Relaxed crystal structures

YZr2S3 (Immm), relaxed in r2SCAN:
{"group": "Immm", "cell": {"a": 3.734, "b": 11.608, "c": 5.289}, "sites": [["Y", "2a", 0, 0, 0], ["Zr", "4g", 0, 0.315, 0], ["S", "2c", 0.5, 0.5, 0], ["S", "4h", 0, 0.3352, 0.5]]}

YZr2P3 (Immm), relaxed in r2SCAN:
{"group": "Immm", "cell": {"a": 3.82, "b": 11.467, "c": 5.409}, "sites": [["Y", "2a", 0, 0, 0], ["Zr", "4g", 0, 0.3375, 0], ["P", "2c", 0.5, 0.5, 0], ["P", "4h", 0, 0.3255, 0.5]]}

Y12Zr12ON18 (P1), no spin, relaxed in r2SCAN:
{"group": "P1", "cell": {"a": 7.59, "b": 7.597, "c": 11.537, "alpha": 99.82, "beta": 99.8, "gamma": 83.95}, "sites": [["Y", "1a", 0.1201, 0.1201, 0.1782], ["Y", "1a", 0.7825, 0.4558, 0.1733], ["Y", "1a", 0.4512, 0.7844, 0.1738], ["Y", "1a", 0.1082, 0.1103, 0.6711], ["Y", "1a", 0.7763, 0.443, 0.6719], ["Y", "1a", 0.441, 0.7788, 0.6724], ["Y", "1a", 0.8636, 0.8648, 0.8029], ["Y", "1a", 0.5286, 0.2008, 0.8078], ["Y", "1a", 0.198, 0.531, 0.8082], ["Y", "1a", 0.8725, 0.8734, 0.3117], ["Y", "1a", 0.5382, 0.207, 0.3114], ["Y", "1a", 0.2045, 0.5423, 0.3099], ["Zr", "1a", 0.3543, 0.3562, 0.0641], ["Zr", "1a", 0.0197, 0.707, 0.0568], ["Zr", "1a", 0.7001, 0.0169, 0.0507], ["Zr", "1a", 0.3514, 0.353, 0.5626], ["Zr", "1a", 0.0172, 0.6862, 0.5616], ["Zr", "1a", 0.6837, 0.0191, 0.5614], ["Zr", "1a", 0.6264, 0.6266, 0.9171], ["Zr", "1a", 0.2738, 0.9626, 0.9247], ["Zr", "1a", 0.96, 0.2776, 0.9252], ["Zr", "1a", 0.6305, 0.6324, 0.4195], ["Zr", "1a", 0.2977, 0.9664, 0.4204], ["Zr", "1a", 0.9679, 0.304, 0.4245], ["N", "1a", 0.2444, 0.2454, 0.3727], ["N", "1a", 0.9068, 0.5773, 0.3688], ["N", "1a", 0.5753, 0.9098, 0.3695], ["N", "1a", 0.2316, 0.2343, 0.8728], ["N", "1a", 0.9, 0.5702, 0.8717], ["N", "1a", 0.5691, 0.9032, 0.8726], ["N", "1a", 0.7371, 0.7398, 0.6079], ["N", "1a", 0.4069, 0.0762, 0.6119], ["N", "1a", 0.0739, 0.4081, 0.6115], ["N", "1a", 0.7478, 0.75, 0.1095], ["N", "1a", 0.4124, 0.0816, 0.1106], ["N", "1a", 0.0789, 0.4131, 0.1103], ["N", "1a", 0.4945, 0.4928, 0.2389], ["N", "1a", 0.1588, 0.8312, 0.2399], ["O", "1a", 0.8276, 0.1627, 0.2393], ["N", "1a", 0.4882, 0.4898, 0.7424], ["N", "1a", 0.1533, 0.8222, 0.7417], ["N", "1a", 0.8195, 0.1552, 0.7411], ["N", "1a", -0.0127, -0.0063, -0.0083]]}

Y12Zr12ON18 (C2/m), no spin, relaxed in r2SCAN:
{"group": "C2/m", "cell": {"a": 11.349, "b": 10.169, "c": 11.525, "beta": 103.88}, "sites": [["Y", "4i", 0.1265, 0, 0.1859], ["Y", "4i", 0.1182, 0, 0.6792], ["Y", "8j", 0.1243, 0.3348, 0.1813], ["Y", "8j", 0.1184, 0.3323, 0.6795], ["Zr", "4i", 0.3636, 0, 0.0735], ["Zr", "4i", 0.3596, 0, 0.5726], ["Zr", "8j", 0.3657, 0.3364, 0.0692], ["Zr", "8j", 0.3592, 0.3327, 0.5718], ["N", "4i", 0.2516, 0, 0.3815], ["N", "4i", 0.2429, 0, 0.8813], ["N", "8j", 0.2501, 0.3338, 0.3793], ["N", "8j", 0.2468, 0.3334, 0.8802], ["N", "4i", 0.5014, 0, 0.2494], ["N", "8j", 0.5025, 0.3339, 0.2478], ["O", "2a", 0, 0, 0]]}
